Relaxed structures: C2/c Cu6Sn5(110) on Fm-3m TiC(100)

1 cell of Cu6Sn5(110) on 7 of TiC(100), with [1-10] along [01-3]; the film is strained by +4.3% and −1.8% in the plane and −0.7% along its normal. The learned potential PET-MAD placed the film on the substrate, for up to three pairs of terminations. DFT then relaxed up to 6 Å on each side of the interface, with the rest of the substrate held and the rest of the film rigid, and the same atoms of each slab alone.

The interface (42 C, 24 Cu, 20 Sn and 42 Ti atoms), relaxed in r2SCAN+rVV10:
128
Lattice="3.0589 6.1178 0 -9.1767 3.0589 0 0 0 38.4" pbc="T T F"
C -0.001 0 7.359
C -6.119 3.059 7.359
C -3.06 3.059 7.359
C -0.001 3.059 7.359
C -6.119 6.118 7.359
C -3.06 6.118 7.359
C -0.001 6.118 7.359
Ti -4.59 1.53 7.46
Ti -1.531 1.53 7.46
Ti -7.649 4.589 7.46
Ti -4.59 4.589 7.46
Ti -1.531 4.589 7.46
Ti 1.528 4.589 7.46
Ti -4.59 7.648 7.46
Ti -0.001 0.002 9.549
C -1.531 1.529 9.533
Ti -6.119 3.061 9.549
Ti -3.06 3.061 9.549
Ti -0.001 3.061 9.549
C -7.649 4.588 9.533
C -4.59 4.588 9.533
C -1.531 4.588 9.533
C 1.528 4.588 9.533
Ti -6.119 6.12 9.549
Ti -3.06 6.12 9.549
Ti -0.001 6.12 9.549
C -4.59 7.647 9.533
C -1.531 7.647 9.533
Ti -4.589 1.532 11.693
Ti -1.53 1.532 11.693
C -6.118 3.058 11.686
C -3.059 3.058 11.686
C 0 3.058 11.686
Ti -7.648 4.591 11.693
Ti -4.589 4.591 11.693
Ti -1.53 4.591 11.693
Ti 1.528 4.591 11.693
C -6.118 6.117 11.686
C -3.059 6.117 11.686
C 0 6.117 11.686
C 3.058 6.117 11.686
Ti -4.589 7.649 11.693
Ti -6.122 3.064 13.847
Ti -3.064 3.066 13.84
Ti -0.006 3.06 13.84
C -1.536 4.594 13.848
Ti -6.123 6.12 13.842
Ti -3.063 6.123 13.842
Ti -0.007 6.122 13.844
Ti 3.053 6.119 13.841
C -4.595 1.536 13.855
C -1.535 1.532 13.851
C -7.652 4.59 13.864
C -4.595 4.595 13.86
C 1.525 4.59 13.86
C -4.595 7.652 13.865
Ti -4.6 1.544 15.984
Ti -1.546 1.526 15.972
C -6.133 3.071 16.043
C -3.073 3.067 16.005
C -0.004 3.061 16.011
Ti -7.656 4.587 15.985
Ti -4.602 4.603 15.987
Ti -1.532 4.603 15.976
Ti 1.515 4.586 15.981
C -6.128 6.123 16.047
C -3.071 6.138 16.027
C -0.01 6.123 16.029
C 3.05 6.117 16.036
Ti -4.595 7.658 15.981
Ti -3.074 3.084 18.037
C -1.555 1.517 18.132
Ti -0.019 3.045 18.054
Ti -6.134 3.09 18.128
C -1.542 4.601 18.103
Ti -6.133 6.117 18.108
Ti -3.056 6.145 18.081
Ti -0.024 6.12 18.122
Ti 3.036 6.115 18.089
C -4.605 1.561 18.175
C -7.67 4.58 18.235
C -4.587 4.617 18.191
C 1.514 4.592 18.211
C -4.607 7.671 18.224
Cu -1.56 4.413 20.013
Cu -4.58 1.843 20.099
Cu -4.111 4.683 20.112
Cu -7.996 4.491 20.241
Sn -1.634 1.793 20.349
Sn 1.238 4.109 20.497
Sn -4.636 7.477 20.534
Cu -0.326 6.125 21.248
Sn -5.823 3.867 21.716
Cu 2.272 6.012 21.991
Cu -2.424 7.371 22.266
Sn -2.324 4.678 22.411
Cu -4.636 8.665 23.018
Cu -4.467 6.013 23.088
Cu 0.281 4.622 23.249
Sn 0.402 1.928 23.343
Sn -2.916 1.263 23.373
Cu -6.257 4.564 24.254
Sn -6.513 7.313 24.256
Cu -1.611 3.273 24.546
Sn -2.811 7.959 24.781
Sn -3.836 4.704 25.348
Cu -8.084 3.226 25.492
Cu -3.425 1.877 25.79
Sn -0.089 5.264 25.81
Sn -0.807 1.52 26.724
Sn -6.825 5.239 26.802
Cu 2.328 4.966 26.875
Cu -2.161 6.478 26.935
Cu -2.037 3.863 27.049
Sn -4.229 7.978 27.644
Cu -4.17 5.275 27.969
Cu 0.416 3.755 28.081
Sn -4.086 2.531 28.269
Cu -6.135 3.967 29.016
Cu -6.26 6.6 28.973
Cu -1.487 2.439 29.155
Sn -1.793 5.1 29.433
Sn 1.802 5.854 29.494
Sn 0.926 1.998 30.185
Cu -0.326 7.093 30.152
Cu -4.81 8.412 30.167
Sn -4.517 5.63 30.732
Sn -5.39 2.397 31.086

The strained slab of C2/c Cu6Sn5(110) alone (24 Cu and 20 Sn atoms), relaxed in r2SCAN+rVV10:
44
Lattice="3.0589 6.1178 0 -9.1767 3.0589 0 0 0 25.6" pbc="T T F"
Sn -1.73 1.453 7.25
Cu -1.723 4.059 7.456
Sn -5.184 7.661 7.829
Sn 0.872 3.783 7.977
Cu -3.809 5.471 7.967
Cu -8.47 4.191 8.195
Cu -3.727 2.799 8.296
Cu -0.601 6.1 8.321
Sn -5.926 4.116 8.761
Cu 2.011 5.888 9.335
Cu -2.569 7.47 9.256
Sn -2.351 4.729 9.873
Cu -7.754 2.692 10.246
Cu -4.568 6.192 10.324
Sn -3.015 1.347 10.46
Cu 0.164 4.66 10.527
Sn 0.229 1.984 10.663
Cu -6.345 4.637 11.437
Sn -6.604 7.38 11.52
Cu -1.674 3.261 11.908
Sn -2.865 8.037 11.913
Sn -3.935 4.787 12.581
Cu -8.182 3.309 12.725
Cu -3.524 1.96 13.023
Sn -0.187 5.347 13.043
Sn -0.906 1.603 13.956
Sn -6.924 5.322 14.035
Cu 2.23 5.049 14.107
Cu -2.26 6.56 14.168
Cu -2.136 3.946 14.282
Sn -4.328 8.061 14.877
Cu -4.269 5.358 15.201
Cu 0.317 3.838 15.313
Sn -4.184 2.614 15.502
Cu -6.234 4.049 16.249
Cu -6.358 6.683 16.206
Cu -1.586 2.522 16.388
Sn -1.892 5.183 16.666
Sn 1.703 5.937 16.727
Sn 0.828 2.081 17.418
Cu -0.424 7.175 17.384
Cu -4.908 8.495 17.4
Sn -4.616 5.713 17.965
Sn -5.488 2.48 18.319

The interface (42 C, 24 Cu, 20 Sn and 42 Ti atoms), relaxed in r2SCAN+rVV10:
128
Lattice="3.0589 6.1178 0 -9.1767 3.0589 0 0 0 38.4" pbc="T T F"
C -0.001 0 7.41
C -6.119 3.059 7.41
C -3.06 3.059 7.41
C -0.001 3.059 7.41
C -6.119 6.118 7.41
C -3.06 6.118 7.41
C -0.001 6.118 7.41
Ti -4.59 1.53 7.511
Ti -1.531 1.53 7.511
Ti -7.649 4.589 7.511
Ti -4.59 4.589 7.511
Ti -1.531 4.589 7.511
Ti 1.528 4.589 7.511
Ti -4.59 7.648 7.511
Ti -0.001 0.002 9.6
C -1.531 1.529 9.584
Ti -6.119 3.061 9.6
Ti -3.06 3.061 9.6
Ti -0.001 3.061 9.6
C -7.649 4.588 9.584
C -4.59 4.588 9.584
C -1.531 4.588 9.584
C 1.528 4.588 9.584
Ti -6.119 6.12 9.6
Ti -3.06 6.12 9.6
Ti -0.001 6.12 9.6
C -4.59 7.647 9.584
C -1.531 7.647 9.584
Ti -4.589 1.532 11.745
Ti -1.53 1.532 11.745
C -6.118 3.058 11.737
C -3.059 3.058 11.737
C 0 3.058 11.737
Ti -7.648 4.591 11.745
Ti -4.589 4.591 11.745
Ti -1.53 4.591 11.745
Ti 1.528 4.591 11.745
C -6.118 6.117 11.737
C -3.059 6.117 11.737
C 0 6.117 11.737
C 3.058 6.117 11.737
Ti -4.589 7.649 11.745
C -1.533 1.524 13.922
Ti -6.12 3.052 13.891
Ti -3.059 3.055 13.896
Ti -0.005 3.054 13.895
C -7.652 4.583 13.906
C -4.588 4.582 13.904
C -1.53 4.581 13.916
C 1.523 4.583 13.91
Ti -6.122 6.113 13.892
Ti -3.059 6.111 13.892
Ti -0.004 6.11 13.898
C -4.592 7.644 13.897
C -1.53 7.641 13.913
Ti -6.119 9.172 13.893
Ti -1.534 1.517 16.034
Ti -7.659 4.58 16.032
Ti -4.595 4.58 16.023
Ti -1.528 4.57 16.048
Ti 1.518 4.58 16.028
Ti -4.595 7.636 16.023
Ti -1.521 7.629 16.03
C -6.117 3.048 16.067
C -3.055 3.04 16.098
C -0.009 3.043 16.101
C -6.129 6.106 16.061
C -3.054 6.105 16.063
C -0.003 6.105 16.105
C 3.042 6.113 16.079
Ti -6.126 3.04 18.109
Ti -6.147 6.122 18.124
Ti -3.054 6.109 18.102
C -4.608 7.635 18.136
Ti -6.133 9.14 18.135
Ti -3.066 3.05 18.16
Ti 0.017 3.053 18.17
C -7.652 4.569 18.217
C -4.596 4.568 18.181
C 1.525 4.567 18.244
Ti 0.001 6.07 18.193
C -1.531 1.5 18.337
C -1.535 4.564 18.285
C -1.529 7.637 18.271
Cu -4.563 7.658 20.044
Cu -7.563 4.266 20.13
Cu -1.755 4.582 20.3
Sn -4.579 4.926 20.355
Sn -1.52 1.704 20.622
Sn -1.911 7.433 20.552
Cu -6.541 6.447 21.06
Sn 0.611 4.915 21.536
Cu -3.59 3.176 21.869
Cu 0.737 2.109 22.133
Sn -5.112 8.557 22.314
Cu -1.295 3.4 22.834
Cu -1.141 0.695 23.133
Sn -5.903 4.766 23.144
Cu -5.638 2.077 23.186
Sn -2.555 5.545 23.395
Cu 0.067 5.283 24.146
Sn -3.243 1.877 24.205
Cu -4.518 6.918 24.436
Sn 0.462 2.55 24.681
Sn 2.502 5.333 25.252
Cu -1.745 3.855 25.396
Sn -5.986 2.835 25.714
Cu -6.264 5.566 25.694
Sn -3.659 5.24 26.577
Sn -0.495 5.847 26.672
Cu -3.565 2.59 26.788
Cu -8.044 4.065 26.863
Cu -4.876 7.573 26.973
Sn -0.922 2.535 27.575
Cu 2.205 5.92 27.886
Cu -2.391 7.395 27.951
Sn -6.925 6.243 28.175
Cu -2.893 1.119 28.716
Cu 0.179 4.626 28.922
Cu -4.292 6.12 29.063
Sn -7.626 2.664 29.358
Sn -4.122 3.446 29.409
Cu -1.537 3.038 30.13
Cu -6.234 4.714 30.076
Sn -1.886 5.804 30.211
Sn 1.844 6.149 30.653
Sn 0.948 3.079 31.01
Cu -3.323 1.543 31.065

The strained slab of C2/c Cu6Sn5(110) alone (24 Cu and 20 Sn atoms), relaxed in r2SCAN+rVV10:
44
Lattice="3.0589 6.1178 0 -9.1767 3.0589 0 0 0 25.6" pbc="T T F"
Sn -4.526 4.72 7.198
Cu -4.319 7.26 7.519
Sn -1.82 1.854 7.935
Sn -1.796 7.238 8.013
Cu -2.079 4.594 8.235
Cu -6.452 3.37 8.35
Cu -6.489 6.104 8.307
Sn 0.554 4.568 8.848
Cu 0.756 1.781 9.33
Cu -3.867 3.255 9.387
Sn -5.38 8.234 9.593
Cu -1.397 3.154 10.247
Cu -1.285 0.526 10.325
Cu -5.814 2.009 10.5
Sn -5.841 4.773 10.489
Sn -2.656 5.48 10.67
Sn -3.35 1.696 11.495
Cu -0.023 5.084 11.45
Cu -4.612 6.851 11.79
Sn 0.383 2.371 11.946
Sn 2.386 5.221 12.558
Cu -1.861 3.744 12.702
Sn -6.102 2.723 13.02
Cu -6.38 5.454 13
Sn -3.775 5.128 13.883
Sn -0.611 5.735 13.978
Cu -3.681 2.479 14.094
Cu -8.16 3.954 14.169
Cu -4.992 7.461 14.279
Sn -1.038 2.423 14.881
Cu 2.089 5.808 15.191
Cu -2.507 7.284 15.257
Sn -7.041 6.132 15.481
Cu -3.01 1.007 16.021
Cu 0.063 4.514 16.228
Cu -4.408 6.008 16.369
Sn -4.238 3.334 16.715
Sn -4.683 8.67 16.665
Cu -1.653 2.926 17.436
Cu -6.35 4.602 17.382
Sn -2.002 5.692 17.517
Sn 1.728 6.037 17.959
Sn 0.832 2.967 18.316
Cu -3.439 1.431 18.371

The interface (42 C, 24 Cu, 20 Sn and 42 Ti atoms), relaxed in r2SCAN+rVV10:
128
Lattice="3.0589 6.1178 0 -9.1767 3.0589 0 0 0 38.4" pbc="T T F"
C -0.001 0 7.432
C -6.119 3.059 7.432
C -3.06 3.059 7.432
C -0.001 3.059 7.432
C -6.119 6.118 7.432
C -3.06 6.118 7.432
C -0.001 6.118 7.432
Ti -4.59 1.53 7.532
Ti -1.531 1.53 7.532
Ti -7.649 4.589 7.532
Ti -4.59 4.589 7.532
Ti -1.531 4.589 7.532
Ti 1.528 4.589 7.532
Ti -4.59 7.648 7.532
Ti -0.001 0.002 9.621
C -1.531 1.529 9.605
Ti -6.119 3.061 9.621
Ti -3.06 3.061 9.621
Ti -0.001 3.061 9.621
C -7.649 4.588 9.605
C -4.59 4.588 9.605
C -1.531 4.588 9.605
C 1.528 4.588 9.605
Ti -6.119 6.12 9.621
Ti -3.06 6.12 9.621
Ti -0.001 6.12 9.621
C -4.59 7.647 9.605
C -1.531 7.647 9.605
Ti -4.589 1.532 11.766
Ti -1.53 1.532 11.766
C -6.118 3.058 11.758
C -3.059 3.058 11.758
C 0 3.058 11.758
Ti -7.648 4.591 11.766
Ti -4.589 4.591 11.766
Ti -1.53 4.591 11.766
Ti 1.528 4.591 11.766
C -6.118 6.117 11.758
C -3.059 6.117 11.758
C 0 6.117 11.758
C 3.058 6.117 11.758
Ti -4.589 7.649 11.766
C -1.534 1.531 13.935
Ti -6.115 3.055 13.908
Ti -3.057 3.056 13.918
Ti -0.001 3.064 13.917
C -7.651 4.594 13.921
C -4.587 4.587 13.931
C -1.53 4.588 13.946
C 1.526 4.591 13.932
Ti -6.12 6.12 13.908
Ti -3.057 6.115 13.916
Ti -0.003 6.12 13.918
Ti 3.052 6.119 13.912
C -4.588 7.645 13.922
C -1.527 7.644 13.935
Ti -7.653 4.595 16.031
Ti -4.581 4.579 16.045
Ti -4.597 7.645 16.035
C -0.005 0.003 16.08
Ti -1.534 1.536 16.058
C -6.114 3.055 16.063
C -3.055 3.058 16.125
C -0.007 3.07 16.117
Ti -1.524 4.584 16.067
Ti 1.518 4.597 16.062
C -6.12 6.118 16.087
C -3.053 6.106 16.112
C -0.002 6.112 16.127
Ti -1.524 7.634 16.066
Ti 0.003 0.043 18.129
Ti -6.127 3.052 18.084
Ti -6.137 6.106 18.126
Ti -3.053 3.025 18.201
Ti 0.016 3.033 18.198
C -7.658 4.589 18.208
Ti -3.067 6.116 18.17
Ti 0.023 6.14 18.209
C -4.586 7.632 18.195
C -1.518 1.532 18.273
C -4.594 4.584 18.263
C 1.542 4.593 18.277
C -1.53 7.636 18.276
C -1.533 4.569 18.386
Cu 1.917 4.672 20.175
Cu -1.676 7.637 20.284
Sn -5.227 4.394 20.429
Sn -4.469 8.073 20.369
Sn -1.658 4.761 20.648
Sn -2.261 0.895 21.431
Sn 0.873 1.809 21.424
Cu -3.686 6.024 21.846
Cu -3.55 3.153 21.953
Cu 0.521 4.404 22.025
Sn -6.044 7.363 22.699
Cu -1.234 2.995 22.975
Cu -5.728 4.649 23.034
Sn -2.524 7.977 23.245
Cu 1.216 2.831 23.939
Cu -7.734 3.305 23.946
Cu -3.092 1.813 24.127
Sn -3.171 4.682 24.147
Sn 0.05 5.249 24.38
Sn -0.669 1.472 25.162
Cu -6.508 7.945 25.213
Cu -1.844 6.627 25.489
Sn -6.091 5.148 25.628
Sn -4.073 8.057 26.228
Cu 0.894 3.52 26.412
Sn -3.419 2.545 26.694
Cu -3.673 5.278 26.749
Sn -1.059 4.884 27.585
Cu -0.955 2.248 27.722
Sn 2.081 5.629 27.668
Cu -5.466 3.718 27.865
Cu -2.317 7.209 27.926
Sn -7.496 5.199 28.597
Cu -2.951 1 28.851
Cu -7.516 2.522 28.875
Sn -4.391 5.99 29.265
Cu -0.282 0.788 29.863
Cu -6.452 7.404 29.873
Cu -1.749 5.704 30.038
Sn -5.161 2.226 30.31
Sn -1.641 2.95 30.313
Cu 0.855 3.004 30.829
Cu -3.697 4.21 30.841
Sn 0.709 5.596 31.026

The strained slab of C2/c Cu6Sn5(110) alone (24 Cu and 20 Sn atoms), relaxed in r2SCAN+rVV10:
44
Lattice="3.0589 6.1178 0 -9.1767 3.0589 0 0 0 25.6" pbc="T T F"
Sn -4.657 7.361 7.21
Sn -5.438 4.232 7.611
Sn -1.688 4.824 8.148
Cu -2.115 7.57 8.142
Cu 2.603 5.838 8.195
Sn -2.589 0.947 8.858
Sn -8.14 4.755 8.882
Cu 0.735 4.373 9.176
Cu -3.667 3.26 9.336
Cu -3.816 5.894 9.275
Sn -5.853 7.331 10.058
Cu -1.181 3.055 10.229
Cu -5.752 4.579 10.345
Sn -2.632 7.967 10.659
Cu 1.244 2.924 11.26
Cu -7.763 3.373 11.368
Cu -3.092 1.851 11.462
Sn -3.161 4.646 11.517
Sn 0.022 5.282 11.58
Sn -0.673 1.516 12.494
Cu -6.543 7.957 12.514
Cu -1.855 6.625 12.829
Sn -6.103 5.146 12.968
Sn -4.085 8.055 13.568
Cu 0.882 3.518 13.752
Sn -3.43 2.543 14.034
Cu -3.685 5.275 14.089
Sn -1.071 4.882 14.925
Sn 2.069 5.627 15.008
Cu -0.967 2.246 15.062
Cu -5.477 3.716 15.205
Cu -2.329 7.207 15.266
Sn -7.508 5.197 15.937
Cu -2.963 0.998 16.191
Cu -7.528 2.52 16.215
Sn -4.403 5.988 16.606
Cu -0.294 0.786 17.203
Cu -6.464 7.402 17.213
Cu -1.761 5.701 17.378
Sn -5.173 2.223 17.65
Sn -1.653 2.948 17.654
Cu 0.843 3.002 18.169
Cu -3.708 4.208 18.181
Sn 0.698 5.594 18.366
